Relaxed structures from a DFT study of these cases:
- a 2-atom Ti cluster on bare θ-TaN(0001), ending in Ta
- a single Ti adatom on bare θ-TaN(0001), ending in Ta
- a 3-atom Ti cluster on bare θ-TaN(0001), ending in Ta
- a 4-atom Ti cluster on bare θ-TaN(0001), ending in Ta
- a 5-atom Ti cluster on bare θ-TaN(0001), ending in Ta
- a 6-atom Ti cluster on bare θ-TaN(0001), ending in Ta

They can include metastable forms and reference structures, such as a clean host or a free molecule. Learned potentials proposed many of the starting structures, and made any amorphous part.

A slab (N36Ta48Ti5), relaxed in PBEsol with the first 36 atoms held:
89
Lattice="10.1499 0 0 -5.0749 8.79 0 0 0 27.1" pbc="T T F"
Ta 0 0 2
Ta 5.075 0 2
Ta 2.537 1.465 2
Ta 7.612 1.465 2
Ta 0 2.93 2
Ta 5.075 2.93 2
Ta -2.538 4.395 2
Ta 2.537 4.395 2
Ta 0 5.86 2
Ta 5.075 5.86 2
Ta -2.538 7.325 2
Ta 2.537 7.325 2
N 3.383 0 3.44
N 8.458 0 3.44
N 0.846 1.465 3.44
N 5.921 1.465 3.44
N -1.692 2.93 3.44
N 3.383 2.93 3.44
N 0.846 4.395 3.44
N 5.921 4.395 3.44
N -1.692 5.86 3.44
N 3.383 5.86 3.44
N -4.229 7.325 3.44
N 0.846 7.325 3.44
Ta 0 0 4.88
Ta 5.075 0 4.88
Ta 2.537 1.465 4.88
Ta 7.612 1.465 4.88
Ta 0 2.93 4.88
Ta 5.075 2.93 4.88
Ta -2.538 4.395 4.88
Ta 2.537 4.395 4.88
Ta 0 5.86 4.88
Ta 5.075 5.86 4.88
Ta -2.538 7.325 4.88
Ta 2.537 7.325 4.88
N 0.844 1.463 6.314
N 5.919 1.463 6.32
N -1.691 2.93 6.316
N 3.385 2.932 6.316
N 0.848 4.394 6.315
N 5.921 4.397 6.317
N -1.693 5.86 6.315
N 3.383 5.863 6.32
N 0.846 7.329 6.319
N 5.92 7.324 6.317
N -1.691 8.788 6.319
N 3.381 8.788 6.316
Ta 2.536 1.465 7.746
Ta 7.611 1.464 7.748
Ta 0.005 5.861 7.746
Ta 5.072 0.002 7.772
Ta 0 2.928 7.753
Ta 5.078 2.932 7.756
Ta -2.537 4.398 7.756
Ta 2.543 4.398 7.757
Ta 5.074 5.862 7.762
Ta -2.541 7.324 7.754
Ta 2.533 7.323 7.767
Ta 5.07 8.787 7.755
N 0.867 4.367 9.149
N -1.693 5.839 9.15
N 0.816 1.46 9.151
N 5.909 1.463 9.173
N -1.679 2.956 9.154
N 3.394 2.959 9.159
N 5.939 4.411 9.166
N 3.383 5.867 9.187
N 0.847 7.338 9.18
N 5.902 7.325 9.173
N -1.694 8.788 9.17
N 3.386 8.767 9.16
Ta 2.518 1.502 10.574
Ta 7.624 1.467 10.561
Ta 0.016 2.925 10.636
Ta 5.095 2.965 10.622
Ta -2.509 4.369 10.646
Ta 2.567 4.406 10.639
Ta 0.026 5.819 10.553
Ta 5.072 5.857 10.64
Ta -2.524 7.271 10.608
Ta 5.054 8.774 10.622
Ta 2.501 7.355 10.658
Ta 4.992 0.056 10.757
Ti 6.529 1.131 12.798
Ti 3.839 2.185 12.821
Ti -0.34 6.894 12.778
Ti -2.785 8.734 12.773
Ti 4.551 0.158 13.963

A slab (N36Ta48Ti5, net moment 2.2 μB), relaxed in r2SCAN+rVV10 with the first 36 atoms held:
89
Lattice="10.1499 0 0 -5.0749 8.79 0 0 0 27.1" pbc="T T F"
Ta 0 0 2
Ta 5.075 0 2
Ta 2.537 1.465 2
Ta 7.612 1.465 2
Ta 0 2.93 2
Ta 5.075 2.93 2
Ta -2.538 4.395 2
Ta 2.537 4.395 2
Ta 0 5.86 2
Ta 5.075 5.86 2
Ta -2.538 7.325 2
Ta 2.537 7.325 2
N 3.383 0 3.44
N 8.458 0 3.44
N 0.846 1.465 3.44
N 5.921 1.465 3.44
N -1.692 2.93 3.44
N 3.383 2.93 3.44
N 0.846 4.395 3.44
N 5.921 4.395 3.44
N -1.692 5.86 3.44
N 3.383 5.86 3.44
N -4.229 7.325 3.44
N 0.846 7.325 3.44
Ta 0 0 4.88
Ta 5.075 0 4.88
Ta 2.537 1.465 4.88
Ta 7.612 1.465 4.88
Ta 0 2.93 4.88
Ta 5.075 2.93 4.88
Ta -2.538 4.395 4.88
Ta 2.537 4.395 4.88
Ta 0 5.86 4.88
Ta 5.075 5.86 4.88
Ta -2.538 7.325 4.88
Ta 2.537 7.325 4.88
N 8.457 0.003 6.328
N 0.843 1.465 6.326
N 5.923 1.466 6.328
N -1.691 2.931 6.332
N 3.385 2.928 6.323
N 0.844 4.394 6.327
N 5.922 4.393 6.326
N -1.692 5.858 6.327
N 3.378 5.861 6.322
N 0.846 7.326 6.326
N 5.918 7.326 6.323
N -1.688 8.787 6.322
Ta 5.081 0.002 7.769
Ta 10.145 0.001 7.769
Ta 2.539 1.459 7.755
Ta 7.615 1.47 7.779
Ta -0.001 2.928 7.776
Ta 5.078 2.927 7.769
Ta 2.535 4.393 7.76
Ta 7.611 4.393 7.776
Ta 0 5.861 7.766
Ta 5.069 5.859 7.755
Ta -2.538 7.322 7.76
Ta 2.535 7.331 7.769
N 8.46 0.013 9.207
N 0.844 1.449 9.191
N 5.93 1.473 9.207
N 3.401 2.907 9.172
N 8.457 2.929 9.21
N 0.856 4.387 9.185
N 5.908 4.386 9.191
N -1.704 5.865 9.185
N 3.363 5.869 9.163
N 0.858 7.346 9.19
N 5.891 7.328 9.172
N -1.675 8.777 9.163
Ta 2.579 1.413 10.603
Ta 2.584 4.342 10.646
Ta -0.002 5.857 10.644
Ta 5.009 5.87 10.602
Ta -2.607 7.339 10.646
Ta 5.093 0.02 10.656
Ta 10.137 0.012 10.674
Ta 7.628 1.492 10.681
Ta 0.047 2.92 10.688
Ta 5.091 2.925 10.674
Ta 7.58 4.43 10.688
Ta 2.545 7.351 10.656
Ti 1.868 2.631 12.815
Ti 1.481 5.401 12.844
Ti 6.418 5.859 12.815
Ti -1.141 6.91 12.845
Ti -0.997 4.132 12.918

A slab (N36Ta48Ti5, net moment 0.2 μB), relaxed in RPBE with the first 36 atoms held:
89
Lattice="10.1499 0 0 -5.0749 8.79 0 0 0 27.1" pbc="T T F"
Ta 0 0 2
Ta 5.075 0 2
Ta 2.537 1.465 2
Ta 7.612 1.465 2
Ta 0 2.93 2
Ta 5.075 2.93 2
Ta -2.538 4.395 2
Ta 2.537 4.395 2
Ta 0 5.86 2
Ta 5.075 5.86 2
Ta -2.538 7.325 2
Ta 2.537 7.325 2
N 3.383 0 3.44
N 8.458 0 3.44
N 0.846 1.465 3.44
N 5.921 1.465 3.44
N -1.692 2.93 3.44
N 3.383 2.93 3.44
N 0.846 4.395 3.44
N 5.921 4.395 3.44
N -1.692 5.86 3.44
N 3.383 5.86 3.44
N -4.229 7.325 3.44
N 0.846 7.325 3.44
Ta 0 0 4.88
Ta 5.075 0 4.88
Ta 2.537 1.465 4.88
Ta 7.612 1.465 4.88
Ta 0 2.93 4.88
Ta 5.075 2.93 4.88
Ta -2.538 4.395 4.88
Ta 2.537 4.395 4.88
Ta 0 5.86 4.88
Ta 5.075 5.86 4.88
Ta -2.538 7.325 4.88
Ta 2.537 7.325 4.88
N 8.457 0.002 6.35
N 0.844 1.463 6.346
N 5.923 1.466 6.35
N 3.386 2.929 6.346
N 8.458 2.929 6.349
N 0.847 4.393 6.345
N 5.92 4.393 6.346
N -1.694 5.86 6.345
N 3.38 5.861 6.345
N 0.847 7.327 6.344
N 5.918 7.327 6.346
N -1.69 8.788 6.345
Ta 5.08 0.002 7.814
Ta 10.146 0 7.818
Ta 2.539 1.46 7.804
Ta 7.613 1.467 7.823
Ta -0.001 2.925 7.812
Ta 5.077 2.927 7.818
Ta 2.538 4.394 7.807
Ta 7.609 4.392 7.812
Ta 0 5.861 7.8
Ta 5.069 5.859 7.804
Ta -2.539 7.325 7.807
Ta 2.537 7.33 7.813
N 3.4 2.914 9.248
N 0.862 4.382 9.238
N -1.712 5.867 9.238
N 3.362 5.869 9.234
N 0.858 7.346 9.246
N 5.898 7.332 9.248
N -1.674 8.776 9.234
N 8.456 0.006 9.279
N 0.842 1.451 9.258
N 5.927 1.467 9.279
N 8.457 2.928 9.263
N 5.91 4.385 9.258
Ta 5.09 0.004 10.746
Ta 2.578 1.419 10.691
Ta 0.027 2.942 10.748
Ta -2.541 4.425 10.748
Ta -0.004 5.853 10.694
Ta 5.015 5.873 10.691
Ta 2.533 7.34 10.746
Ta 10.132 0.021 10.77
Ta 7.625 1.488 10.768
Ta 5.101 2.925 10.77
Ta 2.564 4.343 10.761
Ta -2.596 7.323 10.761
Ti 1.72 2.579 12.923
Ti 6.447 5.709 12.923
Ti 1.218 5.184 12.998
Ti -1.195 6.577 12.998
Ti -1.187 3.805 13.123

A slab (N36Ta48Ti5, net moment 7.8 μB), relaxed in r2SCAN+rVV10 with the first 36 atoms held:
89
Lattice="10.1499 0 0 -5.0749 8.79 0 0 0 27.1" pbc="T T F"
Ta 0 0 2
Ta 5.075 0 2
Ta 2.537 1.465 2
Ta 7.612 1.465 2
Ta 0 2.93 2
Ta 5.075 2.93 2
Ta -2.538 4.395 2
Ta 2.537 4.395 2
Ta 0 5.86 2
Ta 5.075 5.86 2
Ta -2.538 7.325 2
Ta 2.537 7.325 2
N 3.383 0 3.44
N 8.458 0 3.44
N 0.846 1.465 3.44
N 5.921 1.465 3.44
N -1.692 2.93 3.44
N 3.383 2.93 3.44
N 0.846 4.395 3.44
N 5.921 4.395 3.44
N -1.692 5.86 3.44
N 3.383 5.86 3.44
N -4.229 7.325 3.44
N 0.846 7.325 3.44
Ta 0 0 4.88
Ta 5.075 0 4.88
Ta 2.537 1.465 4.88
Ta 7.612 1.465 4.88
Ta 0 2.93 4.88
Ta 5.075 2.93 4.88
Ta -2.538 4.395 4.88
Ta 2.537 4.395 4.88
Ta 0 5.86 4.88
Ta 5.075 5.86 4.88
Ta -2.538 7.325 4.88
Ta 2.537 7.325 4.88
N 3.382 0 6.327
N 8.457 0.002 6.327
N 0.844 1.464 6.327
N 5.921 1.465 6.329
N 3.385 2.928 6.323
N 8.458 2.927 6.329
N 0.845 4.39 6.321
N 5.92 4.396 6.327
N -1.694 5.861 6.322
N 3.387 5.863 6.325
N 0.847 7.328 6.322
N 5.919 7.325 6.328
Ta 0.002 5.857 7.749
Ta 5.076 0.002 7.771
Ta 10.146 0.001 7.772
Ta 2.536 1.463 7.767
Ta 7.61 1.463 7.778
Ta -0.004 2.924 7.774
Ta 5.078 2.93 7.768
Ta -2.538 4.395 7.764
Ta 2.541 4.395 7.753
Ta 5.078 5.862 7.776
Ta -2.541 7.328 7.768
Ta 2.539 7.328 7.765
N 3.376 0.001 9.199
N 0.829 1.467 9.199
N 5.923 1.466 9.206
N -1.688 2.923 9.209
N 3.388 2.939 9.166
N 0.839 4.376 9.157
N 5.92 4.403 9.195
N -1.682 5.866 9.158
N 3.398 5.885 9.184
N 0.861 7.31 9.172
N 5.903 7.322 9.204
N 3.374 8.782 9.191
Ta 10.11 0.005 10.643
Ta -2.507 4.425 10.624
Ta 2.533 4.427 10.599
Ta 0.014 5.821 10.597
Ta 2.54 1.532 10.66
Ta 7.612 1.461 10.686
Ta 0.003 2.932 10.692
Ta 5.059 2.957 10.672
Ta 5.068 5.863 10.696
Ta -2.552 7.301 10.668
Ta 2.533 7.324 10.662
Ta 0.002 8.734 10.652
Ti 1.92 0.149 12.841
Ti 6.682 3.181 12.82
Ti 3.202 3.355 12.834
Ti -0.852 6.97 12.806
Ti 4.5 1.167 12.949

A slab (N36Ta48Ti5, net moment 0.9 μB), relaxed in RPBE with the first 36 atoms held:
89
Lattice="10.1499 0 0 -5.0749 8.79 0 0 0 27.1" pbc="T T F"
Ta 0 0 2
Ta 5.075 0 2
Ta 2.537 1.465 2
Ta 7.612 1.465 2
Ta 0 2.93 2
Ta 5.075 2.93 2
Ta -2.538 4.395 2
Ta 2.537 4.395 2
Ta 0 5.86 2
Ta 5.075 5.86 2
Ta -2.538 7.325 2
Ta 2.537 7.325 2
N 3.383 0 3.44
N 8.458 0 3.44
N 0.846 1.465 3.44
N 5.921 1.465 3.44
N -1.692 2.93 3.44
N 3.383 2.93 3.44
N 0.846 4.395 3.44
N 5.921 4.395 3.44
N -1.692 5.86 3.44
N 3.383 5.86 3.44
N -4.229 7.325 3.44
N 0.846 7.325 3.44
Ta 0 0 4.88
Ta 5.075 0 4.88
Ta 2.537 1.465 4.88
Ta 7.612 1.465 4.88
Ta 0 2.93 4.88
Ta 5.075 2.93 4.88
Ta -2.538 4.395 4.88
Ta 2.537 4.395 4.88
Ta 0 5.86 4.88
Ta 5.075 5.86 4.88
Ta -2.538 7.325 4.88
Ta 2.537 7.325 4.88
N 3.38 0 6.344
N 0.843 1.464 6.348
N 5.925 1.465 6.346
N 3.383 2.929 6.343
N 8.458 2.926 6.349
N 0.847 4.391 6.341
N 5.922 4.398 6.344
N -1.693 5.86 6.342
N 3.385 5.863 6.347
N 0.848 7.327 6.342
N 5.917 7.327 6.349
N 8.458 0.002 6.352
Ta 5.077 0 7.802
Ta 10.144 0.002 7.827
Ta 2.533 1.465 7.809
Ta 7.613 1.463 7.83
Ta -0.004 2.924 7.816
Ta 5.079 2.932 7.802
Ta -2.537 4.395 7.807
Ta 2.543 4.396 7.803
Ta 0.003 5.858 7.792
Ta 5.077 5.864 7.82
Ta -2.545 7.327 7.809
Ta 2.542 7.328 7.818
N 3.392 2.941 9.231
N 0.849 4.369 9.219
N 5.922 4.407 9.249
N -1.685 5.866 9.215
N 0.862 7.317 9.239
N -1.711 8.784 9.237
N 0.827 1.468 9.266
N 5.925 1.461 9.255
N -1.687 2.92 9.277
N 3.396 5.88 9.258
N 5.901 7.329 9.276
N 3.379 8.784 9.287
Ta 2.555 1.506 10.749
Ta 5.063 2.943 10.72
Ta -2.502 4.432 10.712
Ta 2.541 4.426 10.708
Ta 0.024 5.802 10.672
Ta -0.039 8.745 10.698
Ta 10.127 -0.001 10.761
Ta 7.575 1.48 10.817
Ta 0.014 2.924 10.763
Ta 5.062 5.859 10.772
Ta -2.532 7.301 10.764
Ta 2.523 7.339 10.761
Ti 6.629 3.437 12.917
Ti -0.626 7.013 12.885
Ti 2.649 0.121 13.044
Ti 3.342 3.072 12.975
Ti 5.291 1.175 13.068

A slab (N36Ta48Ti6, net moment 0.1 μB), relaxed in PBEsol with the first 36 atoms held:
90
Lattice="10.1499 0 0 -5.0749 8.79 0 0 0 27.1" pbc="T T F"
Ta 0 0 2
Ta 5.075 0 2
Ta 2.537 1.465 2
Ta 7.612 1.465 2
Ta 0 2.93 2
Ta 5.075 2.93 2
Ta -2.538 4.395 2
Ta 2.537 4.395 2
Ta 0 5.86 2
Ta 5.075 5.86 2
Ta -2.538 7.325 2
Ta 2.537 7.325 2
N 3.383 0 3.44
N 8.458 0 3.44
N 0.846 1.465 3.44
N 5.921 1.465 3.44
N -1.692 2.93 3.44
N 3.383 2.93 3.44
N 0.846 4.395 3.44
N 5.921 4.395 3.44
N -1.692 5.86 3.44
N 3.383 5.86 3.44
N -4.229 7.325 3.44
N 0.846 7.325 3.44
Ta 0 0 4.88
Ta 5.075 0 4.88
Ta 2.537 1.465 4.88
Ta 7.612 1.465 4.88
Ta 0 2.93 4.88
Ta 5.075 2.93 4.88
Ta -2.538 4.395 4.88
Ta 2.537 4.395 4.88
Ta 0 5.86 4.88
Ta 5.075 5.86 4.88
Ta -2.538 7.325 4.88
Ta 2.537 7.325 4.88
N 0.844 1.463 6.316
N 5.923 1.46 6.309
N -1.69 2.929 6.316
N 3.378 2.929 6.309
N 0.844 4.395 6.316
N 5.923 4.399 6.309
N -1.691 5.861 6.316
N 3.381 5.862 6.316
N -4.229 7.326 6.316
N 0.845 7.323 6.316
N -1.694 8.787 6.317
N 3.384 8.789 6.316
Ta 5.074 2.93 7.729
Ta 0 -0.001 7.764
Ta 2.535 1.463 7.751
Ta 7.615 1.464 7.751
Ta 0 2.929 7.762
Ta -2.536 4.396 7.751
Ta 2.535 4.396 7.751
Ta -0.001 5.86 7.764
Ta 5.074 5.862 7.751
Ta -2.538 7.324 7.763
Ta 2.536 7.325 7.762
Ta -0.001 8.787 7.751
N 5.918 1.469 9.14
N 3.388 2.93 9.14
N 5.917 4.389 9.141
N 8.48 0 9.166
N 0.836 1.445 9.168
N -1.686 2.929 9.163
N 0.835 4.415 9.166
N -1.67 5.858 9.168
N 3.38 5.865 9.163
N 0.833 7.306 9.168
N 5.908 7.343 9.168
N -1.696 8.784 9.164
Ta 5.061 0.003 10.629
Ta 2.547 1.454 10.629
Ta 7.618 1.479 10.628
Ta 0.022 2.932 10.63
Ta 5.073 2.928 10.555
Ta 2.546 4.407 10.627
Ta 7.615 4.379 10.628
Ta 5.059 5.854 10.628
Ta -2.549 7.305 10.633
Ta 2.528 7.345 10.63
Ta 0 0 10.659
Ta 0 5.861 10.66
Ti 5.923 1.465 12.82
Ti -1.654 2.93 12.775
Ti 3.383 2.933 12.82
Ti 5.921 4.394 12.821
Ti 3.364 5.892 12.776
Ti -1.71 8.756 12.776

A slab (N36Ta48Ti6), relaxed in PBEsol with the first 36 atoms held:
90
Lattice="10.1499 0 0 -5.0749 8.79 0 0 0 27.1" pbc="T T F"
Ta 0 0 2
Ta 5.075 0 2
Ta 2.537 1.465 2
Ta 7.612 1.465 2
Ta 0 2.93 2
Ta 5.075 2.93 2
Ta -2.538 4.395 2
Ta 2.537 4.395 2
Ta 0 5.86 2
Ta 5.075 5.86 2
Ta -2.538 7.325 2
Ta 2.537 7.325 2
N 3.383 0 3.44
N 8.458 0 3.44
N 0.846 1.465 3.44
N 5.921 1.465 3.44
N -1.692 2.93 3.44
N 3.383 2.93 3.44
N 0.846 4.395 3.44
N 5.921 4.395 3.44
N -1.692 5.86 3.44
N 3.383 5.86 3.44
N -4.229 7.325 3.44
N 0.846 7.325 3.44
Ta 0 0 4.88
Ta 5.075 0 4.88
Ta 2.537 1.465 4.88
Ta 7.612 1.465 4.88
Ta 0 2.93 4.88
Ta 5.075 2.93 4.88
Ta -2.538 4.395 4.88
Ta 2.537 4.395 4.88
Ta 0 5.86 4.88
Ta 5.075 5.86 4.88
Ta -2.538 7.325 4.88
Ta 2.537 7.325 4.88
N 3.383 0.001 6.319
N 8.459 -0.001 6.319
N 0.846 1.466 6.32
N 5.921 1.464 6.32
N 3.384 2.93 6.319
N 8.458 2.929 6.32
N 0.844 4.394 6.318
N 5.921 4.393 6.32
N -1.693 5.86 6.32
N 3.383 5.86 6.316
N -4.229 7.327 6.32
N 0.844 7.326 6.318
Ta -0.002 5.86 7.75
Ta 5.076 5.86 7.75
Ta 0.001 0.002 7.755
Ta 5.074 0.004 7.761
Ta 2.539 1.467 7.759
Ta 7.614 1.464 7.759
Ta -0.001 2.926 7.761
Ta 5.076 2.928 7.755
Ta 2.534 4.395 7.753
Ta 7.61 4.392 7.756
Ta -2.54 7.328 7.755
Ta 2.534 7.326 7.753
N 3.395 0.01 9.177
N 5.926 1.448 9.182
N 0.852 1.482 9.182
N -1.68 2.92 9.178
N 3.377 2.935 9.158
N 0.843 4.372 9.158
N 5.926 4.389 9.176
N -1.686 5.86 9.164
N 3.373 5.86 9.162
N -4.224 7.332 9.175
N 0.843 7.348 9.158
N 3.377 8.785 9.158
Ta -0.014 0.037 10.633
Ta 7.63 1.438 10.623
Ta 2.555 1.492 10.624
Ta 5.061 2.892 10.633
Ta -2.5 4.415 10.635
Ta 2.524 4.391 10.612
Ta 0.031 5.859 10.598
Ta 5.071 5.862 10.603
Ta -2.5 7.306 10.632
Ta 2.524 7.329 10.612
Ta -0.005 2.945 10.65
Ta -0.005 8.775 10.65
Ti 6.768 3.069 12.795
Ti 4.299 4.365 12.797
Ti -1.348 5.878 12.789
Ti 4.298 7.353 12.8
Ti -3.386 8.636 12.796
Ti 6.436 5.854 13.182

A slab (N36Ta48Ti6, net moment 0.5 μB), relaxed in PBEsol with the first 36 atoms held:
90
Lattice="10.1499 0 0 -5.0749 8.79 0 0 0 27.1" pbc="T T F"
Ta 0 0 2
Ta 5.075 0 2
Ta 2.537 1.465 2
Ta 7.612 1.465 2
Ta 0 2.93 2
Ta 5.075 2.93 2
Ta -2.538 4.395 2
Ta 2.537 4.395 2
Ta 0 5.86 2
Ta 5.075 5.86 2
Ta -2.538 7.325 2
Ta 2.537 7.325 2
N 3.383 0 3.44
N 8.458 0 3.44
N 0.846 1.465 3.44
N 5.921 1.465 3.44
N -1.692 2.93 3.44
N 3.383 2.93 3.44
N 0.846 4.395 3.44
N 5.921 4.395 3.44
N -1.692 5.86 3.44
N 3.383 5.86 3.44
N -4.229 7.325 3.44
N 0.846 7.325 3.44
Ta 0 0 4.88
Ta 5.075 0 4.88
Ta 2.537 1.465 4.88
Ta 7.612 1.465 4.88
Ta 0 2.93 4.88
Ta 5.075 2.93 4.88
Ta -2.538 4.395 4.88
Ta 2.537 4.395 4.88
Ta 0 5.86 4.88
Ta 5.075 5.86 4.88
Ta -2.538 7.325 4.88
Ta 2.537 7.325 4.88
N 0.843 1.467 6.321
N 5.922 1.462 6.319
N -1.693 2.931 6.323
N 3.382 2.928 6.314
N 0.842 4.395 6.319
N 5.923 4.396 6.318
N -1.693 5.86 6.321
N 3.383 5.863 6.318
N -4.228 7.327 6.319
N 0.847 7.325 6.322
N -1.689 8.789 6.321
N 3.383 8.789 6.321
Ta 5.075 2.927 7.743
Ta 2.535 4.394 7.743
Ta 5.077 5.864 7.749
Ta 0 0.003 7.758
Ta 2.536 1.462 7.751
Ta 7.612 1.461 7.759
Ta -0.005 2.932 7.763
Ta -2.538 4.397 7.761
Ta -0.004 5.858 7.759
Ta -2.535 7.327 7.758
Ta 2.539 7.326 7.762
Ta 0.003 8.787 7.764
N 3.375 2.917 9.143
N 0.825 1.463 9.174
N 5.925 1.456 9.175
N 8.449 2.931 9.182
N 0.836 4.395 9.174
N 5.928 4.396 9.163
N -1.704 5.87 9.174
N 3.38 5.868 9.163
N 0.85 7.318 9.181
N -4.212 7.355 9.163
N -1.684 8.771 9.175
N 3.398 8.785 9.174
Ta -0.006 0.014 10.639
Ta 2.512 1.421 10.612
Ta 7.624 1.451 10.621
Ta 5.058 2.927 10.591
Ta 2.542 4.38 10.589
Ta 7.6 4.404 10.648
Ta -0.018 5.863 10.621
Ta 5.096 5.896 10.582
Ta -2.522 7.326 10.64
Ta 2.551 7.318 10.649
Ta -0.046 2.938 10.65
Ta 0.03 8.754 10.65
Ti 4.421 4.728 12.805
Ti 1.709 5.598 12.85
Ti 4.119 1.626 12.853
Ti 6.53 2.817 12.852
Ti 1.895 2.918 12.852
Ti 3.787 3.61 14.601

A slab (N36Ta48Ti6, net moment 8 μB), relaxed in r2SCAN+rVV10 with the first 36 atoms held:
90
Lattice="10.1499 0 0 -5.0749 8.79 0 0 0 27.1" pbc="T T F"
Ta 0 0 2
Ta 5.075 0 2
Ta 2.537 1.465 2
Ta 7.612 1.465 2
Ta 0 2.93 2
Ta 5.075 2.93 2
Ta -2.538 4.395 2
Ta 2.537 4.395 2
Ta 0 5.86 2
Ta 5.075 5.86 2
Ta -2.538 7.325 2
Ta 2.537 7.325 2
N 3.383 0 3.44
N 8.458 0 3.44
N 0.846 1.465 3.44
N 5.921 1.465 3.44
N -1.692 2.93 3.44
N 3.383 2.93 3.44
N 0.846 4.395 3.44
N 5.921 4.395 3.44
N -1.692 5.86 3.44
N 3.383 5.86 3.44
N -4.229 7.325 3.44
N 0.846 7.325 3.44
Ta 0 0 4.88
Ta 5.075 0 4.88
Ta 2.537 1.465 4.88
Ta 7.612 1.465 4.88
Ta 0 2.93 4.88
Ta 5.075 2.93 4.88
Ta -2.538 4.395 4.88
Ta 2.537 4.395 4.88
Ta 0 5.86 4.88
Ta 5.075 5.86 4.88
Ta -2.538 7.325 4.88
Ta 2.537 7.325 4.88
N 3.383 0.001 6.328
N 8.461 0.001 6.325
N 0.846 1.464 6.329
N 5.921 1.466 6.329
N 3.386 2.929 6.325
N 8.458 2.929 6.328
N 0.843 4.391 6.321
N 5.921 4.394 6.329
N -1.697 5.86 6.324
N 3.385 5.86 6.321
N -4.229 7.326 6.329
N 0.844 7.329 6.321
Ta -0.004 5.86 7.75
Ta 5.073 0.006 7.773
Ta 2.539 1.466 7.77
Ta 7.614 1.464 7.771
Ta -0.001 2.924 7.773
Ta 5.078 2.931 7.774
Ta 2.535 4.394 7.754
Ta 7.61 4.392 7.771
Ta 5.078 5.86 7.768
Ta -2.54 7.329 7.771
Ta 2.535 7.326 7.754
Ta -5.072 8.789 7.774
N 3.392 0.014 9.201
N 0.851 1.477 9.207
N 5.926 1.453 9.207
N -1.683 2.916 9.201
N 3.379 2.939 9.174
N 0.838 4.376 9.158
N 5.925 4.392 9.209
N -1.682 5.86 9.169
N 3.37 5.86 9.172
N -4.225 7.328 9.209
N 0.838 7.344 9.158
N 3.379 8.781 9.174
Ta 7.634 1.416 10.648
Ta 2.559 1.514 10.648
Ta 2.502 4.39 10.616
Ta 0.031 5.86 10.589
Ta 2.502 7.33 10.616
Ta -0.008 0.025 10.68
Ta -0.004 2.937 10.69
Ta 5.067 2.905 10.68
Ta -2.478 4.412 10.672
Ta 5.034 5.86 10.651
Ta -2.478 7.308 10.672
Ta -0.004 8.784 10.69
Ti 6.861 3.089 12.848
Ti 4.039 4.306 12.839
Ti 4.039 7.415 12.839
Ti -3.288 8.633 12.847
Ti -1.29 5.861 12.869
Ti 6.363 5.862 13.054

A slab (N36Ta48Ti6, net moment 1.4 μB), relaxed in RPBE with the first 36 atoms held:
90
Lattice="10.1499 0 0 -5.0749 8.79 0 0 0 27.1" pbc="T T F"
Ta 0 0 2
Ta 5.075 0 2
Ta 2.537 1.465 2
Ta 7.612 1.465 2
Ta 0 2.93 2
Ta 5.075 2.93 2
Ta -2.538 4.395 2
Ta 2.537 4.395 2
Ta 0 5.86 2
Ta 5.075 5.86 2
Ta -2.538 7.325 2
Ta 2.537 7.325 2
N 3.383 0 3.44
N 8.458 0 3.44
N 0.846 1.465 3.44
N 5.921 1.465 3.44
N -1.692 2.93 3.44
N 3.383 2.93 3.44
N 0.846 4.395 3.44
N 5.921 4.395 3.44
N -1.692 5.86 3.44
N 3.383 5.86 3.44
N -4.229 7.325 3.44
N 0.846 7.325 3.44
Ta 0 0 4.88
Ta 5.075 0 4.88
Ta 2.537 1.465 4.88
Ta 7.612 1.465 4.88
Ta 0 2.93 4.88
Ta 5.075 2.93 4.88
Ta -2.538 4.395 4.88
Ta 2.537 4.395 4.88
Ta 0 5.86 4.88
Ta 5.075 5.86 4.88
Ta -2.538 7.325 4.88
Ta 2.537 7.325 4.88
N 3.383 0.001 6.348
N 8.459 0 6.348
N 0.846 1.465 6.349
N 5.921 1.465 6.349
N -1.692 2.929 6.349
N 3.384 2.93 6.348
N 0.845 4.393 6.346
N 5.921 4.394 6.35
N -1.693 5.86 6.349
N 3.384 5.86 6.345
N -4.229 7.326 6.349
N 0.845 7.327 6.346
Ta 0.001 0.002 7.812
Ta 5.074 0.003 7.815
Ta 2.539 1.465 7.814
Ta 7.614 1.465 7.814
Ta -0.001 2.927 7.815
Ta 5.076 2.929 7.813
Ta 2.536 4.394 7.805
Ta 7.609 4.393 7.814
Ta -0.003 5.86 7.804
Ta 5.077 5.86 7.81
Ta -2.54 7.327 7.813
Ta 2.536 7.326 7.805
N 3.378 2.933 9.243
N 0.842 4.375 9.238
N 3.378 5.86 9.247
N 0.842 7.345 9.238
N 3.378 8.787 9.243
N 3.393 0.008 9.262
N 0.85 1.478 9.268
N 5.925 1.452 9.268
N -1.682 2.922 9.263
N 5.923 4.391 9.266
N -1.687 5.86 9.25
N -4.227 7.33 9.265
Ta 7.629 1.438 10.733
Ta 2.554 1.492 10.734
Ta 2.521 4.393 10.716
Ta 0.034 5.859 10.705
Ta 5.071 5.862 10.736
Ta 2.521 7.327 10.716
Ta -0.018 0.031 10.755
Ta -0.005 2.941 10.762
Ta 5.058 2.897 10.754
Ta -2.499 4.414 10.756
Ta -2.5 7.307 10.753
Ta -0.005 8.778 10.762
Ti 6.765 3.072 12.972
Ti 4.244 4.346 12.98
Ti -1.327 5.875 12.964
Ti 4.238 7.368 12.983
Ti -3.391 8.632 12.973
Ti 6.398 5.854 13.421
